Relaxed structures: I41/amd Sn(100) on P42/mnm GeO2(110)

2 cells of Sn(100) on 2 of GeO2(110), with [010] along [001]; the film is strained by −1.5% and −2.3% in the plane and +1.3% along its normal. The learned potential PET-MAD placed the film on the substrate, for up to three pairs of terminations. DFT then relaxed up to 6 Å on each side of the interface, with the rest of the substrate held and the rest of the film rigid, and the same atoms of each slab alone.

The strained slab of I41/amd Sn(100) alone (Sn16), relaxed in r2SCAN+rVV10:
16
Lattice="5.7505 0 0 0 6.2219 0 0 0 22.4" pbc="T T F"
Sn 5.746 0.545 6.735
Sn 2.871 1.595 6.75
Sn 5.746 3.656 6.727
Sn 2.871 4.706 6.745
Sn 5.747 0.364 9.67
Sn 2.87 1.792 9.681
Sn 5.747 3.474 9.664
Sn 2.87 4.904 9.679
Sn 2.876 2.18 12.68
Sn 5.748 3.077 12.676
Sn 2.876 5.291 12.68
Sn 5.748 6.188 12.676
Sn 5.747 0.554 15.626
Sn 2.871 1.654 15.643
Sn 5.747 3.665 15.626
Sn 2.871 4.765 15.643
